Relaxed structures: BeF2

Films of BeF2 with (001) faces were cut to different thicknesses. Each has the bulk's composition, and bare surfaces. The in-plane lattice was held at the bulk's, and all atoms relaxed.

The (001) surface of BeF2 (P41212), 5.0 Å film, relaxed in HSE06:
9
Lattice="4.8435 0 0 0 4.8435 0 0 0 17.2102" pbc="T T F"
F 0.593 3.764 6.604
Be 4.206 3.981 7.238
F 3.602 0.503 7.467
F 3.471 2.942 8.04
Be 3.322 1.522 8.605
F 1.901 1.372 9.171
F 4.34 1.242 9.743
Be 0.862 0.637 9.972
F 1.08 4.25 10.606

The (001) surface of BeF2 (P41212), 5.0 Å film, relaxed in PBEsol:
9
Lattice="4.8098 0 0 0 4.8098 0 0 0 17.2102" pbc="T T F"
F 0.628 3.711 6.624
Be 4.207 3.973 7.256
F 3.615 0.551 7.433
F 3.452 2.975 8.105
Be 3.284 1.525 8.605
F 1.835 1.358 9.105
F 4.259 1.195 9.777
Be 0.837 0.603 9.954
F 1.099 4.182 10.586

The (001) surface of BeF2 (P41212), 5.0 Å film, relaxed in r2SCAN:
9
Lattice="4.6894 0 0 0 4.6894 0 0 0 17.2102" pbc="T T F"
F 0.686 3.584 6.687
Be 4.146 3.909 7.284
F 3.588 0.621 7.401
F 3.384 2.985 8.203
Be 3.172 1.518 8.605
F 1.704 1.305 9.007
F 4.069 1.102 9.81
Be 0.78 0.543 9.926
F 1.105 4.004 10.523

The (001) surface of BeF2 (P41212), 6.6 Å film, relaxed in HSE06:
12
Lattice="4.8435 0 0 0 4.8435 0 0 0 18.8627" pbc="T T F"
F 0.554 3.554 6.615
Be 4.19 3.872 7.249
F 3.659 0.427 7.453
F 3.379 2.875 8.047
Be 3.297 1.424 8.578
F 1.874 1.168 9.111
F 4.295 1.254 9.752
Be 0.875 0.997 10.285
F 0.957 4.39 10.816
F 1.237 1.995 11.41
Be 1.768 3.393 11.614
F 2.975 3.711 12.247

The (001) surface of BeF2 (P41212), 6.6 Å film, relaxed in PBEsol:
12
Lattice="4.8098 0 0 0 4.8098 0 0 0 18.8627" pbc="T T F"
F 0.571 3.514 6.637
Be 4.18 3.878 7.275
F 3.667 0.486 7.438
F 3.345 2.919 8.11
Be 3.258 1.444 8.589
F 1.813 1.164 9.067
F 4.218 1.24 9.796
Be 0.853 0.961 10.274
F 0.94 4.296 10.752
F 1.262 1.919 11.424
Be 1.775 3.337 11.588
F 2.976 3.701 12.225

The (001) surface of BeF2 (P41212), 6.6 Å film, relaxed in r2SCAN:
12
Lattice="4.6894 0 0 0 4.6894 0 0 0 18.8627" pbc="T T F"
F 0.663 3.498 6.795
F 3.568 0.586 7.43
Be 4.128 3.872 7.37
F 3.307 2.959 8.259
Be 3.109 1.468 8.616
F 1.638 1.223 9.006
F 3.983 1.121 9.857
Be 0.764 0.877 10.247
F 0.962 4.075 10.604
F 1.223 1.759 11.433
Be 1.783 3.162 11.492
F 3.008 3.536 12.068

The (001) surface of BeF2 (P41212), 8.3 Å film, relaxed in HSE06:
15
Lattice="4.8435 0 0 0 4.8435 0 0 0 20.5151" pbc="T T F"
F 0.657 3.587 6.597
Be 4.286 3.861 7.239
F 3.693 0.394 7.429
F 3.532 2.841 8.064
Be 3.366 1.39 8.566
F 1.928 1.205 9.089
F 4.345 1.126 9.746
Be 0.955 0.955 10.258
F 1.126 4.345 10.769
F 1.205 1.928 11.426
Be 1.39 3.366 11.949
F 2.841 3.532 12.451
F 0.394 3.693 13.086
Be 3.861 4.286 13.276
F 3.587 0.657 13.918

The (001) surface of BeF2 (P41212), 8.3 Å film, relaxed in PBEsol:
15
Lattice="4.8098 0 0 0 4.8098 0 0 0 20.5151" pbc="T T F"
F 0.668 3.55 6.633
Be 4.266 3.864 7.276
F 3.683 0.449 7.423
F 3.49 2.88 8.137
Be 3.313 1.407 8.587
F 1.855 1.204 9.06
F 4.255 1.104 9.795
Be 0.919 0.919 10.258
F 1.104 4.255 10.72
F 1.204 1.855 11.456
Be 1.407 3.313 11.928
F 2.88 3.49 12.378
F 0.449 3.683 13.093
Be 3.864 4.266 13.239
F 3.55 0.668 13.882

The (001) surface of BeF2 (P41212), 8.3 Å film, relaxed in r2SCAN:
15
Lattice="4.6894 0 0 0 4.6894 0 0 0 20.5151" pbc="T T F"
F 0.728 3.47 6.814
Be 4.191 3.826 7.398
F 3.612 0.532 7.46
F 3.392 2.902 8.296
Be 3.158 1.418 8.647
F 1.683 1.19 9.028
F 4.023 1.034 9.889
Be 0.825 0.825 10.258
F 1.034 4.023 10.626
F 1.19 1.683 11.487
Be 1.418 3.158 11.868
F 2.902 3.392 12.219
F 0.532 3.612 13.055
Be 3.826 4.191 13.117
F 3.47 0.728 13.701

The (001) surface of BeF2 (P41212), 9.9 Å film, relaxed in HSE06:
18
Lattice="4.8435 0 0 0 4.8435 0 0 0 22.1676" pbc="T T F"
F 0.674 3.588 6.565
Be 4.319 3.905 7.215
F 3.791 0.459 7.432
F 3.516 2.906 8.021
Be 3.42 1.459 8.552
F 1.993 1.203 9.074
F 4.411 1.28 9.737
Be 1.005 1.014 10.243
F 1.086 4.399 10.761
F 1.336 1.977 11.406
Be 1.417 3.436 11.925
F 2.854 3.702 12.43
F 0.429 3.624 13.093
Be 3.846 3.881 13.616
F 3.749 0.485 14.147
F 3.474 2.881 14.736
Be 2.947 1.483 14.952
F 1.747 1.166 15.602

The (001) surface of BeF2 (P41212), 9.9 Å film, relaxed in PBEsol:
18
Lattice="4.8098 0 0 0 4.8098 0 0 0 22.1676" pbc="T T F"
F 0.689 3.545 6.622
Be 4.3 3.902 7.267
F 3.785 0.509 7.437
F 3.473 2.94 8.107
Be 3.369 1.469 8.584
F 1.922 1.19 9.054
F 4.323 1.252 9.8
Be 0.971 0.968 10.254
F 1.062 4.298 10.725
F 1.343 1.893 11.443
Be 1.434 3.373 11.914
F 2.891 3.657 12.367
F 0.483 3.595 13.114
Be 3.846 3.874 13.583
F 3.741 0.536 14.061
F 3.43 2.914 14.73
Be 2.914 1.497 14.901
F 1.716 1.14 15.546

The (001) surface of BeF2 (P41212), 9.9 Å film, relaxed in r2SCAN:
18
Lattice="4.6894 0 0 0 4.6894 0 0 0 22.1676" pbc="T T F"
F 0.768 3.494 6.844
Be 4.236 3.865 7.428
F 3.678 0.579 7.497
F 3.423 2.949 8.322
Be 3.212 1.463 8.68
F 1.741 1.211 9.061
F 4.082 1.104 9.926
Be 0.876 0.856 10.289
F 1.066 4.05 10.65
F 1.279 1.705 11.518
Be 1.469 3.2 11.878
F 2.952 3.449 12.242
F 0.604 3.556 13.107
Be 3.822 3.808 13.487
F 3.611 0.604 13.846
Be 2.798 1.52 14.739
F 3.356 2.923 14.67
F 1.576 1.149 15.323
